Relaxed structures: Pca21 Bi2MoO6(120) on I-42d CuGaSe2(103)

1 cell of Bi2MoO6(120) on 2 of CuGaSe2(103), with [001] along [010]; the film is strained by +2.8% and +2.2% in the plane and −0.5% along its normal. The learned potential PET-MAD placed the film on the substrate, for up to three pairs of terminations. DFT then relaxed up to 6 Å on each side of the interface, with the rest of the substrate held and the rest of the film rigid, and the same atoms of each slab alone.

The interface (32 Bi, 32 Cu, 32 Ga, 16 Mo, 96 O and 64 Se atoms), relaxed in r2SCAN+rVV10:
272
Lattice="5.5943 0 0 0 20.0888 0 0 0 57.6" pbc="T T F"
Se 3.852 9.321 6.95
Se 1.055 19.365 6.95
Se 4.085 5.571 7.589
Se 1.288 15.615 7.589
Cu 2.649 0.664 7.661
Cu 5.447 10.708 7.661
Cu 5.125 7.651 8.057
Cu 2.328 17.696 8.057
Ga 5.162 3.937 8.759
Ga 2.365 13.981 8.759
Se 4.246 1.71 8.857
Se 1.448 11.754 8.857
Ga 2.873 9.735 9.061
Ga 0.076 19.779 9.061
Se 1.408 7.808 9.491
Se 4.205 17.852 9.491
Cu 3.032 5.923 9.704
Cu 0.235 15.968 9.704
Se 1.428 4.074 10.262
Se 4.225 14.119 10.262
Cu 2.714 2.082 10.695
Cu 5.512 12.126 10.695
Se 1.384 0.133 11.074
Se 4.181 10.177 11.074
Ga 0.028 8.256 11.42
Ga 2.825 18.3 11.42
Se 4.163 6.341 11.801
Se 1.366 16.385 11.801
Ga 0 4.428 12.205
Ga 2.797 14.472 12.205
Se 4.196 2.483 12.578
Se 1.399 12.527 12.578
Cu 0 0.574 12.974
Cu 2.797 10.618 12.974
Se 1.42 8.691 13.358
Se 4.217 18.736 13.358
Cu 2.797 6.765 13.742
Cu 0 16.809 13.742
Se 1.399 4.856 14.139
Se 4.196 14.9 14.139
Ga 2.797 2.911 14.511
Ga 0 12.955 14.511
Se 1.377 0.984 14.895
Se 4.174 11.028 14.895
Ga 0 9.101 15.28
Ga 2.797 19.146 15.28
Se 4.196 7.157 15.652
Se 1.399 17.201 15.652
Cu 0 5.248 16.048
Cu 2.797 15.292 16.048
Se 4.217 3.321 16.433
Se 1.42 13.365 16.433
Cu 0 1.394 16.817
Cu 2.797 11.438 16.817
Se 1.399 9.53 17.213
Se 4.196 19.574 17.213
Ga 2.797 7.585 17.585
Ga 0 17.629 17.585
Se 1.377 5.658 17.97
Se 4.174 15.702 17.97
Ga 2.797 3.731 18.354
Ga 0 13.775 18.354
Se 1.399 1.786 18.727
Se 4.196 11.83 18.727
Cu 0 9.921 19.123
Cu 2.797 19.966 19.123
Se 4.217 7.995 19.507
Se 1.42 18.039 19.507
Cu 0 6.068 19.892
Cu 2.797 16.112 19.892
Se 4.196 4.159 20.288
Se 1.399 14.203 20.288
Ga 0 2.214 20.66
Ga 2.797 12.258 20.66
Se 4.174 0.287 21.044
Se 1.377 10.331 21.044
Ga 2.797 8.405 21.429
Ga 0 18.449 21.429
Se 1.399 6.46 21.801
Se 4.196 16.504 21.801
Cu 2.797 4.551 22.197
Cu 0 14.595 22.197
Se 1.42 2.624 22.582
Se 4.217 12.668 22.582
Cu 2.797 0.697 22.966
Cu 0 10.741 22.966
Se 4.196 8.832 23.362
Se 1.399 18.877 23.362
Ga 0 6.888 23.735
Ga 2.797 16.932 23.735
Se 4.174 4.961 24.119
Se 1.377 15.005 24.119
Ga 0 3.034 24.503
Ga 2.797 13.078 24.503
Se 4.196 1.089 24.876
Se 1.399 11.133 24.876
Cu 2.797 9.225 25.272
Cu 0 19.269 25.272
Se 1.452 7.28 25.672
Se 4.221 17.297 25.667
Cu 2.909 5.413 26.133
Cu 0.091 15.428 26.144
Se 1.406 3.527 26.405
Se 4.236 13.5 26.404
Ga 2.757 1.562 26.763
Ga 0.013 11.528 26.819
Se 1.488 19.623 27.024
Se 4.212 9.593 27.185
Ga 0.127 7.751 27.645
Ga 2.762 17.618 27.611
Se 4.262 5.854 28.113
Cu 2.7 13.863 28.209
Se 1.31 15.78 28.198
Cu 0.06 3.936 28.349
Cu 5.425 0.012 28.586
Se 4.202 2.047 28.604
Se 1.539 11.828 28.676
Cu 2.976 9.944 29.232
Se 4.228 18.27 29.367
Se 1.393 8.187 29.665
Ga 2.835 6.37 30.04
Se 4.323 13.933 30.009
Se 1.604 4.285 30.18
Ga 5.45 16.307 30.405
Se 1.076 0.707 30.465
Ga 2.831 2.179 30.612
Ga 0.098 12.058 30.611
O 1.225 17.764 30.855
Se 4.59 9.99 31.031
O 3.625 16.333 31.324
Mo 2.706 17.858 31.804
O 3.397 6.525 31.903
O 1.333 12.431 31.983
O 3.89 2.339 32.159
O 0.474 15.554 32.173
O 3.136 19.544 32.169
Bi 2.704 14.236 32.251
Bi 5.362 4.138 32.384
Bi 5.222 0.559 32.824
Bi 2.6 10.715 32.799
O 1.102 7.709 33.006
O 3.806 12.478 32.986
O 0.797 2.48 33.064
O 4.733 17.763 33.09
Mo 2.402 6.677 33.444
O 2.001 17.279 33.366
O 1.584 5.113 33.793
Mo 0.028 16.447 33.791
O 4.351 15.306 34.383
O 4.4 5.128 34.463
Bi 2.396 2.436 34.626
Bi 5.197 12.548 34.678
O 4.012 0.8 34.841
O 3.123 7.55 34.831
O 1.507 14.988 34.814
O 1.205 10.72 34.906
O 4.049 10.664 34.913
O 1.241 0.63 34.965
O 0.464 17.435 35.305
Bi 5.38 8.951 35.383
Bi 2.446 18.869 35.426
O 0.353 3.209 35.598
O 3.288 13.112 35.649
Mo 5.332 4.868 35.96
Mo 2.726 14.873 36.101
O 0.591 6.429 36.274
O 3.113 16.604 36.492
Bi 5.225 0.993 36.619
Bi 2.476 11.056 36.637
O 3.089 2.233 36.959
O 0.364 12.187 37.001
O 1.297 9.113 37.076
O 4.059 19.225 37.071
O 4.079 4.752 37.189
O 4.135 9.147 37.248
O 4.615 14.633 37.215
O 1.255 19.174 37.251
Bi 2.533 7.409 37.486
O 1.789 14.383 37.52
Bi 5.259 17.463 37.473
O 1.282 4.209 37.658
Mo 5.43 13.451 38.262
Mo 2.636 3.334 38.375
O 4.077 12.579 38.982
O 4.586 2.393 39.114
Bi 5.336 9.354 39.144
Bi 2.47 19.389 39.158
O 1.343 7.627 39.384
O 4.055 17.683 39.383
O 1.806 2.213 39.463
O 4.147 7.549 39.514
O 1.284 12.155 39.507
O 1.265 17.595 39.513
O 3.172 4.609 39.62
O 0.276 14.611 39.642
O 3.167 10.172 39.863
O 0.266 0.109 39.956
Bi 5.324 5.703 39.955
Bi 2.456 15.73 39.962
Mo 5.433 1.81 40.557
Mo 2.635 11.806 40.583
Bi 2.534 7.909 41.192
O 3.067 13.514 41.179
Bi 5.261 17.967 41.182
O 0.377 3.446 41.277
O 0.377 9.028 41.531
O 3.077 19.11 41.51
O 4.082 1.466 41.636
O 1.352 6.066 41.639
O 4.065 16.109 41.636
O 4.596 11.42 41.691
O 4.135 5.994 41.76
O 1.255 16.021 41.762
Bi 2.533 4.255 41.997
O 1.789 11.229 42.031
Bi 5.259 14.31 41.984
O 1.282 1.056 42.169
Mo 5.43 10.297 42.773
Mo 2.636 0.18 42.886
O 4.077 9.425 43.493
O 4.586 19.328 43.625
Bi 5.336 6.201 43.655
Bi 2.47 16.235 43.669
O 1.343 4.473 43.895
O 4.055 14.529 43.894
O 4.147 4.395 44.025
O 1.284 9.001 44.018
O 1.265 14.441 44.024
O 1.806 19.148 43.974
O 3.172 1.455 44.132
O 0.276 11.458 44.153
Bi 5.307 2.488 44.455
Bi 2.449 12.636 44.526
O 0.314 17.11 44.532
O 3.233 7.094 44.618
Mo 5.557 18.814 45.018
Mo 2.644 8.781 45.107
O 0.395 0.495 45.519
O 3.06 10.499 45.516
Bi 2.561 4.684 45.712
Bi 5.222 14.764 45.767
O 3.009 16.185 45.886
O 0.441 5.97 46.122
O 4.002 13.013 46.238
O 4.175 2.825 46.284
O 1.339 2.886 46.33
O 1.223 12.94 46.325
O 4.403 18.616 46.421
O 4.49 8.557 46.51
Bi 2.46 0.841 46.581
Bi 5.124 11.1 46.606
O 1.481 18.45 46.619
O 1.761 8.492 46.683
Mo 5.159 7.066 47.293
Mo 2.56 17.136 47.41
O 3.768 6.137 47.765
Bi 5.416 2.613 48.038
O 4.237 16.031 48.022
O 1.39 16.14 48.149
O 1.111 0.948 48.233
O 3.677 10.94 48.215
O 4.098 0.901 48.314
Bi 2.192 12.865 48.297
O 1.042 10.942 48.478
Bi 5.159 19.163 48.482
Bi 2.365 9.354 48.622
O 3.144 18.295 48.714
O 0.387 7.463 48.771
O 0.21 13.676 48.905
Mo 4.825 15.094 49.502
O 3.394 14.376 50.173
O 5.534 16.133 50.651

The strained slab of Pca21 Bi2MoO6(120) alone (32 Bi, 16 Mo and 96 O atoms), relaxed in r2SCAN+rVV10:
144
Lattice="5.5943 0 0 0 20.0888 0 0 0 33.6" pbc="T T F"
O 2.804 17.744 6.673
O 0.551 19.246 7.338
Mo 2.023 18.563 7.942
O 3.199 6.1 8.64
O 0.26 15.261 8.715
O 2.909 19.985 8.675
Bi 5.097 4.241 8.796
Bi 2.313 14.479 8.928
O 3.771 2.657 8.97
O 1.256 12.648 9.089
Bi 4.939 0.728 9.175
O 0.804 2.644 9.211
O 3.849 12.655 9.207
O 4.222 17.529 9.21
O 1.499 17.429 9.311
Bi 2.588 10.963 9.377
O 0.955 7.416 9.62
Mo 5.344 16.499 9.978
Mo 2.345 6.497 10.105
O 4.522 5.101 10.749
Bi 2.257 2.486 10.796
O 1.659 4.985 10.845
Bi 5.219 12.732 10.845
O 4.227 15.24 10.814
O 1.573 15.02 10.997
O 3.965 0.66 11.13
O 4.104 10.707 11.098
O 1.347 10.773 11.137
O 1.117 0.557 11.176
O 3.203 7.596 11.282
O 0.227 17.481 11.479
Bi 2.376 18.891 11.638
Bi 5.319 8.889 11.694
O 0.21 3.085 11.937
O 3.199 13.089 11.951
Mo 5.423 4.82 12.312
Mo 2.746 14.871 12.395
O 0.482 6.493 12.744
Bi 5.204 0.93 12.902
O 3.069 16.587 12.87
Bi 2.482 11.088 12.966
O 3.085 2.205 13.282
O 0.389 12.155 13.33
O 3.989 19.182 13.347
O 4.075 4.712 13.425
O 1.284 9.142 13.359
O 4.114 9.132 13.511
O 4.593 14.615 13.474
O 1.234 19.16 13.513
Bi 2.512 7.394 13.749
Bi 5.238 17.448 13.736
O 1.768 14.368 13.783
O 1.261 4.194 13.92
Mo 5.409 13.436 14.525
Mo 2.615 3.319 14.638
O 4.056 12.564 15.245
O 4.565 2.378 15.376
Bi 5.315 9.339 15.407
Bi 2.449 19.374 15.421
O 1.322 7.612 15.647
O 4.034 17.668 15.645
O 1.785 2.198 15.726
O 4.125 7.534 15.777
O 1.262 12.14 15.77
O 1.244 17.58 15.776
O 3.151 4.594 15.883
O 0.255 14.597 15.905
O 3.146 10.158 16.126
O 0.245 0.094 16.219
Bi 5.303 5.688 16.218
Bi 2.435 15.715 16.225
Mo 5.412 1.795 16.819
Mo 2.613 11.791 16.846
O 3.046 13.499 17.442
Bi 5.239 17.952 17.445
O 0.356 3.432 17.539
Bi 2.513 7.894 17.455
O 0.356 9.013 17.793
O 3.056 19.095 17.772
O 4.061 1.451 17.899
O 1.331 6.051 17.902
O 4.043 16.094 17.899
O 4.114 5.979 18.022
O 4.575 11.405 17.953
O 1.234 16.006 18.024
Bi 5.238 14.295 18.247
Bi 2.512 4.24 18.26
O 1.768 11.214 18.294
O 1.261 1.041 18.431
Mo 5.409 10.282 19.036
Mo 2.615 0.165 19.149
O 4.056 9.41 19.756
Bi 5.315 6.186 19.918
Bi 2.449 16.221 19.931
O 4.565 19.313 19.887
O 1.322 4.458 20.158
O 4.034 14.514 20.157
O 1.785 19.134 20.237
O 4.125 4.38 20.288
O 1.262 8.986 20.281
O 1.244 14.426 20.287
O 3.151 1.44 20.394
O 0.255 11.443 20.416
Bi 5.286 2.473 20.718
Bi 2.428 12.621 20.789
O 0.293 17.096 20.795
O 3.212 7.079 20.881
Mo 5.536 18.799 21.281
Mo 2.623 8.766 21.369
O 0.374 0.48 21.782
O 3.039 10.485 21.779
Bi 2.54 4.669 21.975
Bi 5.201 14.749 22.03
O 2.988 16.17 22.148
O 0.42 5.955 22.385
O 4.154 2.81 22.547
O 3.981 12.998 22.5
O 1.318 2.871 22.593
O 1.202 12.925 22.588
O 4.382 18.601 22.684
Bi 2.439 0.826 22.843
O 4.469 8.542 22.773
O 1.74 8.477 22.946
Bi 5.103 11.085 22.869
O 1.459 18.435 22.882
Mo 5.138 7.051 23.556
Mo 2.539 17.121 23.673
O 3.747 6.122 24.028
Bi 5.395 2.598 24.301
O 4.215 16.016 24.285
O 1.369 16.126 24.412
O 1.09 0.933 24.495
O 3.656 10.925 24.478
O 4.077 0.886 24.577
Bi 2.171 12.85 24.559
O 1.021 10.927 24.741
Bi 5.138 19.148 24.744
Bi 2.344 9.339 24.885
O 0.366 7.448 25.033
O 3.123 18.28 24.977
O 0.189 13.661 25.167
Mo 4.804 15.079 25.764
O 3.373 14.361 26.436
O 5.513 16.118 26.914

The interface (32 Bi, 32 Cu, 32 Ga, 16 Mo, 96 O and 64 Se atoms), relaxed in r2SCAN+rVV10:
272
Lattice="5.5943 0 0 0 20.0888 0 0 0 57.6" pbc="T T F"
Se 4.053 0.865 6.612
Se 1.255 10.91 6.612
Se 1.378 7.05 7.456
Se 4.175 17.095 7.456
Ga 2.309 9.265 7.703
Ga 5.106 19.309 7.703
Se 1.384 3.21 8.364
Se 4.181 13.255 8.364
Ga 2.435 5.297 8.62
Ga 5.233 15.341 8.62
Cu 2.961 1.285 8.667
Cu 0.164 11.33 8.667
Se 4.207 9.44 9.18
Se 1.41 19.485 9.18
Cu 0.094 7.519 9.451
Cu 2.891 17.563 9.451
Se 4.308 5.599 10.025
Se 1.51 15.644 10.025
Ga 0.019 3.526 10.32
Ga 2.817 13.57 10.32
Se 4.153 1.66 10.735
Se 1.356 11.704 10.735
Ga 2.824 9.808 11.125
Ga 0.027 19.852 11.125
Se 1.391 7.875 11.471
Se 4.189 17.919 11.471
Cu 2.785 5.951 11.859
Cu 5.582 15.996 11.859
Se 1.42 4.018 12.272
Se 4.217 14.062 12.272
Cu 2.797 2.091 12.656
Cu 0 12.135 12.656
Se 1.399 0.182 13.053
Se 4.196 10.226 13.053
Ga 0 8.282 13.425
Ga 2.797 18.326 13.425
Se 4.174 6.355 13.809
Se 1.377 16.399 13.809
Ga 0 4.428 14.194
Ga 2.797 14.472 14.194
Se 4.196 2.483 14.566
Se 1.399 12.527 14.566
Cu 0 0.574 14.962
Cu 2.797 10.618 14.962
Se 1.42 8.691 15.347
Se 4.217 18.736 15.347
Cu 2.797 6.765 15.731
Cu 0 16.809 15.731
Se 1.399 4.856 16.127
Se 4.196 14.9 16.127
Ga 2.797 2.911 16.5
Ga 0 12.955 16.5
Se 1.377 0.984 16.884
Se 4.174 11.028 16.884
Ga 0 9.101 17.268
Ga 2.797 19.146 17.268
Se 4.196 7.157 17.641
Se 1.399 17.201 17.641
Cu 0 5.248 18.037
Cu 2.797 15.292 18.037
Se 4.217 3.321 18.421
Se 1.42 13.365 18.421
Cu 0 1.394 18.805
Cu 2.797 11.438 18.805
Se 1.399 9.53 19.202
Se 4.196 19.574 19.202
Ga 2.797 7.585 19.574
Ga 0 17.629 19.574
Se 1.377 5.658 19.958
Se 4.174 15.702 19.958
Ga 2.797 3.731 20.343
Ga 0 13.775 20.343
Se 1.399 1.786 20.715
Se 4.196 11.83 20.715
Cu 0 9.921 21.111
Cu 2.797 19.966 21.111
Se 4.217 7.995 21.496
Se 1.42 18.039 21.496
Cu 0 6.068 21.88
Cu 2.797 16.112 21.88
Se 4.196 4.159 22.276
Se 1.399 14.203 22.276
Ga 0 2.214 22.649
Ga 2.797 12.258 22.649
Se 4.174 0.287 23.033
Se 1.377 10.331 23.033
Ga 2.797 8.405 23.417
Ga 0 18.449 23.417
Se 1.399 6.46 23.79
Se 4.196 16.504 23.79
Cu 2.797 4.551 24.186
Cu 0 14.595 24.186
Se 1.42 2.624 24.57
Se 4.217 12.668 24.57
Cu 2.797 0.697 24.955
Cu 0 10.741 24.955
Se 4.196 8.832 25.351
Se 1.399 18.877 25.351
Ga 0.004 6.89 25.715
Ga 2.81 16.928 25.699
Se 4.181 4.947 26.072
Se 1.38 15.024 26.134
Ga 5.584 3.022 26.478
Ga 2.855 13.111 26.545
Se 4.216 1.038 26.832
Se 1.42 11.174 26.826
Cu 2.795 9.265 27.265
Cu 0.041 19.242 27.325
Se 1.429 7.313 27.595
Se 4.211 17.302 27.667
Cu 2.758 5.336 27.94
Cu 0.272 15.456 28.227
Se 1.377 3.431 28.394
Se 4.269 13.572 28.492
Ga 2.841 1.544 28.738
Ga 0.068 11.552 28.8
Ga 2.297 17.514 29.075
Se 4.187 9.665 29.186
Se 1.359 19.726 29.301
Ga 5.438 7.599 29.407
Se 4.043 5.784 29.867
Cu 2.433 13.954 29.99
Cu 0.049 4.098 30.331
Se 1.242 15.932 30.362
Se 4.174 2.111 30.675
Se 1.54 11.863 30.661
O 0.925 7.694 30.927
O 1.625 5.001 31.121
Cu 0.077 0.438 31.216
Cu 3.062 10.046 31.252
Mo 2.104 6.572 31.78
O 3.341 7.994 31.946
O 3.217 14.31 32.673
Bi 2.241 1.877 32.793
Bi 5.252 11.977 32.83
O 0.84 0.002 32.945
O 0.285 3.694 32.876
O 3.79 10.339 33.126
O 3.488 0.135 33.219
O 3.711 5.421 33.155
O 0.841 10.239 33.237
Bi 5.025 8.437 33.314
O 1.326 6.565 33.375
Bi 2.249 18.459 33.408
O 0.888 15.456 33.588
Mo 4.752 4.312 34.027
Mo 2.195 14.407 34.056
O 1.325 12.81 34.376
O 3.675 2.866 34.477
Bi 4.914 0.207 34.942
Bi 2.222 10.323 34.908
O 4.055 13.002 34.944
O 3.819 18.381 35.144
O 3.761 8.412 35.196
O 1.052 18.498 35.183
O 0.982 2.663 35.274
O 5.414 5.259 35.402
O 1.012 8.473 35.423
O 2.915 15.405 35.433
Bi 2.178 6.661 35.709
Bi 5.011 16.538 35.779
O 2.868 0.758 35.891
O 5.528 10.953 35.875
Mo 2.32 2.497 36.388
Mo 5.041 12.617 36.358
O 0.278 14.236 36.704
O 2.843 4.196 36.772
Bi 4.99 8.716 37.025
Bi 2.145 18.816 37.045
O 2.834 9.941 37.36
O 1.004 16.889 37.444
O 0.089 19.857 37.362
O 4.335 2.192 37.507
O 3.767 6.866 37.465
O 0.95 6.799 37.594
O 3.804 12.469 37.597
O 3.83 16.861 37.592
Bi 4.954 5.088 37.817
Bi 2.228 15.122 37.83
O 1.484 2.007 37.864
O 0.978 11.923 38.002
Mo 5.125 1.076 38.606
Mo 2.331 11.047 38.719
O 3.772 0.203 39.326
Bi 2.165 7.014 39.502
O 4.281 10.107 39.458
Bi 5.032 17.068 39.488
O 3.75 5.307 39.727
O 1.038 15.34 39.728
O 1.502 9.927 39.807
O 0.96 5.219 39.857
O 3.842 15.262 39.858
O 0.979 19.868 39.851
O 5.566 2.236 39.986
O 2.867 12.322 39.965
O 2.862 17.886 40.207
Bi 2.152 3.354 40.306
O 5.556 7.822 40.3
Bi 5.019 13.416 40.299
Mo 5.128 9.524 40.901
Mo 2.33 19.519 40.927
O 2.763 1.138 41.523
Bi 4.956 5.591 41.527
Bi 2.229 15.623 41.536
O 0.072 11.16 41.621
O 2.772 6.735 41.854
O 0.073 16.741 41.875
O 3.76 3.733 41.98
O 3.777 9.18 41.98
O 1.048 13.779 41.983
O 4.291 19.134 42.035
O 0.95 3.646 42.106
O 3.83 13.707 42.104
Bi 4.954 1.934 42.328
Bi 2.228 11.969 42.341
O 1.484 18.942 42.375
O 0.978 8.769 42.513
Mo 5.125 18.011 43.117
Mo 2.331 7.893 43.23
O 3.772 17.138 43.837
Bi 2.165 3.86 44.013
O 4.281 6.953 43.969
Bi 5.032 13.914 43.999
O 3.75 2.154 44.238
O 1.038 12.187 44.239
O 1.502 6.773 44.318
O 0.96 2.066 44.368
O 3.842 12.109 44.369
O 0.979 16.714 44.362
O 2.867 9.169 44.476
O 5.566 19.171 44.497
Bi 5.003 10.201 44.799
Bi 2.144 0.26 44.87
O 0.01 4.735 44.876
O 2.928 14.807 44.963
Mo 5.252 6.439 45.362
Mo 2.339 16.494 45.451
O 0.091 8.208 45.863
O 2.755 18.213 45.86
Bi 4.917 2.389 46.111
Bi 2.256 12.397 46.056
O 2.705 3.81 46.23
O 0.136 13.683 46.466
O 3.697 0.637 46.581
O 3.87 10.538 46.628
O 0.919 0.565 46.669
O 1.034 10.599 46.674
O 4.098 6.24 46.765
Bi 2.156 8.554 46.925
O 4.185 16.271 46.854
O 1.176 6.074 46.963
O 1.456 16.206 47.027
Bi 4.819 18.813 46.95
Mo 4.854 14.779 47.637
Mo 2.255 4.76 47.754
O 3.463 13.851 48.109
O 3.932 3.655 48.366
Bi 5.111 10.327 48.382
O 1.085 3.765 48.493
Bi 1.887 0.489 48.641
O 0.806 8.662 48.577
O 3.372 18.653 48.559
O 3.793 8.614 48.658
Bi 4.854 6.788 48.826
O 0.737 18.655 48.822
Bi 2.06 17.067 48.966
O 2.839 5.919 49.058
O 0.083 15.176 49.115
O 5.499 1.3 49.249
Mo 4.52 2.719 49.846
O 3.09 2 50.517
O 5.229 3.758 50.995

The interface (32 Bi, 32 Cu, 32 Ga, 16 Mo, 96 O and 64 Se atoms), relaxed in r2SCAN+rVV10:
272
Lattice="5.5943 0 0 0 20.0888 0 0 0 57.6" pbc="T T F"
Se 3.852 9.321 6.644
Se 1.055 19.365 6.644
Se 4.085 5.571 7.283
Se 1.288 15.615 7.283
Cu 2.649 0.664 7.354
Cu 5.447 10.708 7.354
Cu 5.125 7.651 7.75
Cu 2.328 17.696 7.75
Ga 5.162 3.937 8.453
Ga 2.365 13.981 8.453
Se 4.246 1.71 8.551
Se 1.448 11.754 8.551
Ga 2.873 9.735 8.755
Ga 0.076 19.779 8.755
Se 1.408 7.808 9.184
Se 4.205 17.852 9.184
Cu 3.032 5.923 9.397
Cu 0.235 15.968 9.397
Se 1.428 4.074 9.956
Se 4.225 14.119 9.956
Cu 2.714 2.082 10.389
Cu 5.512 12.126 10.389
Se 1.384 0.133 10.768
Se 4.181 10.177 10.768
Ga 0.028 8.256 11.114
Ga 2.825 18.3 11.114
Se 4.163 6.341 11.495
Se 1.366 16.385 11.495
Ga 0 4.428 11.899
Ga 2.797 14.472 11.899
Se 4.196 2.483 12.271
Se 1.399 12.527 12.271
Cu 0 0.574 12.667
Cu 2.797 10.618 12.667
Se 1.42 8.691 13.052
Se 4.217 18.736 13.052
Cu 2.797 6.765 13.436
Cu 0 16.809 13.436
Se 1.399 4.856 13.832
Se 4.196 14.9 13.832
Ga 2.797 2.911 14.205
Ga 0 12.955 14.205
Se 1.377 0.984 14.589
Se 4.174 11.028 14.589
Ga 0 9.101 14.973
Ga 2.797 19.146 14.973
Se 4.196 7.157 15.346
Se 1.399 17.201 15.346
Cu 0 5.248 15.742
Cu 2.797 15.292 15.742
Se 4.217 3.321 16.126
Se 1.42 13.365 16.126
Cu 0 1.394 16.511
Cu 2.797 11.438 16.511
Se 1.399 9.53 16.907
Se 4.196 19.574 16.907
Ga 2.797 7.585 17.279
Ga 0 17.629 17.279
Se 1.377 5.658 17.663
Se 4.174 15.702 17.663
Ga 2.797 3.731 18.048
Ga 0 13.775 18.048
Se 1.399 1.786 18.42
Se 4.196 11.83 18.42
Cu 0 9.921 18.816
Cu 2.797 19.966 18.816
Se 4.217 7.995 19.201
Se 1.42 18.039 19.201
Cu 0 6.068 19.585
Cu 2.797 16.112 19.585
Se 4.196 4.159 19.981
Se 1.399 14.203 19.981
Ga 0 2.214 20.354
Ga 2.797 12.258 20.354
Se 4.174 0.287 20.738
Se 1.377 10.331 20.738
Ga 2.797 8.405 21.122
Ga 0 18.449 21.122
Se 1.399 6.46 21.495
Se 4.196 16.504 21.495
Cu 2.797 4.551 21.891
Cu 0 14.595 21.891
Se 1.42 2.624 22.275
Se 4.217 12.668 22.275
Cu 2.797 0.697 22.66
Cu 0 10.741 22.66
Se 4.196 8.832 23.056
Se 1.399 18.877 23.056
Ga 0 6.888 23.428
Ga 2.797 16.932 23.428
Se 4.174 4.961 23.813
Se 1.377 15.005 23.813
Ga 0 3.034 24.197
Ga 2.797 13.078 24.197
Se 4.196 1.089 24.569
Se 1.399 11.133 24.569
Cu 2.797 9.225 24.966
Cu 0 19.269 24.966
Se 1.405 7.323 25.35
Se 4.221 17.339 25.36
Cu 2.784 5.413 25.695
Cu 5.592 15.398 25.772
Se 1.448 3.457 26.053
Se 4.18 13.489 26.189
Ga 2.775 1.471 26.468
Ga 0.063 11.592 26.606
Se 4.179 9.681 26.929
Se 1.317 19.677 26.89
Ga 0.004 7.743 27.29
Ga 2.816 17.857 27.277
Se 4.225 5.744 27.565
Se 1.535 15.764 27.594
Cu 5.483 3.724 27.805
Cu 2.888 13.842 28.223
Se 4.231 1.79 28.315
Se 1.346 12.027 28.667
Cu 2.91 10.156 28.92
Ga 5.273 16.088 28.983
Cu 0.103 20.021 28.985
Se 1.554 8.127 29.134
Se 4.175 18.15 29.277
Ga 2.636 5.986 29.353
Se 1.209 4.144 29.723
Ga 2.745 2.371 30.15
Se 4.126 14.467 30.206
Ga 5.392 12.423 30.632
Se 1.646 0.341 30.753
O 4.187 3.269 31.007
O 3.571 5.978 30.981
Se 3.753 10.789 31.034
Bi 4.986 8.3 31.417
Mo 4.697 4.784 31.883
O 0.353 6.11 31.927
O 0.271 12.7 32.458
Bi 5.024 0.205 32.672
O 2.953 2.147 32.98
O 0.604 3.666 33.033
O 0.762 8.596 33.004
O 3.667 8.296 33.119
O 0.675 18.604 33.134
O 3.657 18.616 33.175
O 3.826 4.847 33.379
Bi 2.037 6.876 33.411
O 3.513 13.75 33.516
Bi 4.93 16.908 33.451
Mo 1.713 2.689 34.023
Mo 4.869 12.803 33.997
O 0.661 1.224 34.444
O 4.137 11.351 34.728
Bi 4.785 8.783 34.919
O 1.235 11.588 34.852
Bi 2.063 18.712 34.888
O 0.856 16.822 35.15
O 3.66 16.869 35.218
O 3.516 1.155 35.327
O 0.774 6.888 35.26
O 5.526 13.903 35.291
O 2.256 3.727 35.369
O 3.603 6.89 35.428
Bi 4.849 5.106 35.792
O 2.587 9.349 35.789
Bi 2.094 14.951 35.79
O 5.42 19.281 35.829
Mo 2.123 11.081 36.234
Mo 4.909 0.91 36.346
O 5.482 2.615 36.742
O 2.834 12.719 36.813
Bi 2.016 7.236 37.037
Bi 4.812 17.248 37.033
O 5.451 8.32 37.344
O 0.846 10.82 37.432
O 2.741 18.268 37.367
O 1.368 0.589 37.482
O 0.797 5.3 37.474
O 3.658 15.313 37.454
O 3.585 5.208 37.573
O 0.871 15.27 37.571
O 4.119 0.416 37.842
Bi 1.995 3.497 37.795
Bi 4.863 13.531 37.808
O 3.612 10.332 37.98
Mo 2.165 19.573 38.584
Mo 4.966 9.456 38.697
O 0.813 18.701 39.304
O 1.321 8.516 39.436
Bi 4.8 5.423 39.48
Bi 2.072 15.477 39.466
O 0.791 3.716 39.705
O 3.673 13.749 39.706
O 3.595 3.628 39.835
O 4.136 8.336 39.785
O 0.882 13.671 39.836
O 3.613 18.277 39.829
O 5.501 10.731 39.943
O 2.606 0.645 39.964
O 5.497 16.295 40.185
Bi 4.786 1.764 40.284
O 2.596 6.231 40.278
Bi 2.059 11.825 40.277
Mo 2.168 7.932 40.879
Mo 4.964 17.928 40.906
Bi 1.996 4 41.505
Bi 4.864 14.032 41.514
O 5.397 19.636 41.501
O 2.707 9.569 41.599
O 5.407 5.144 41.832
O 2.707 15.15 41.853
O 0.8 2.142 41.958
O 0.818 7.588 41.958
O 3.682 12.188 41.961
O 1.331 17.543 42.013
O 3.585 2.054 42.084
O 0.871 12.116 42.082
Bi 1.995 0.343 42.306
Bi 4.863 10.377 42.319
O 4.119 17.351 42.353
O 3.612 7.178 42.491
Mo 2.165 16.42 43.095
Mo 4.966 6.302 43.208
O 0.813 15.547 43.815
O 1.321 5.362 43.947
Bi 4.8 2.269 43.991
Bi 2.072 12.323 43.977
O 0.791 0.563 44.216
O 3.673 10.595 44.218
O 3.595 0.475 44.346
O 4.136 5.182 44.296
O 0.882 10.518 44.347
O 3.613 15.123 44.34
O 5.501 7.577 44.454
O 2.606 17.58 44.475
Bi 2.048 8.689 44.792
Bi 4.752 18.635 44.778
O 2.655 3.132 44.874
O 5.488 13.127 44.947
Mo 2.276 4.864 45.342
Mo 4.906 14.819 45.541
O 2.745 6.572 45.862
Bi 2.004 0.8 45.995
O 5.365 16.625 45.97
Bi 4.853 10.976 46.055
O 5.36 2.187 46.276
O 2.766 12.005 46.426
O 0.741 19.076 46.421
O 0.92 8.887 46.646
O 3.546 19.012 46.598
O 1.133 4.647 46.744
O 3.651 9.024 46.697
O 1.196 14.639 46.752
Bi 1.866 17.182 46.788
Bi 4.834 7.091 46.886
O 3.955 14.414 46.905
O 3.762 4.4 47.042
Mo 1.866 13.155 47.587
Mo 4.81 3.095 47.773
O 0.459 12.178 47.959
Bi 2.157 8.751 48.384
Bi 4.844 19.262 48.401
O 0.877 1.65 48.466
O 3.634 2.042 48.516
O 3.435 7.049 48.564
O 0.811 7.009 48.65
Bi 1.964 5.249 48.783
O 1.008 17.86 48.767
O 5.572 4.092 49.051
O 2.59 13.47 49.091
O 3.823 17.494 49.063
Mo 1.695 1.264 50.028
O 2.974 19.939 49.959
Bi 2.332 17.952 50.364
O 0.486 0.348 50.871
O 2.081 2.668 50.909
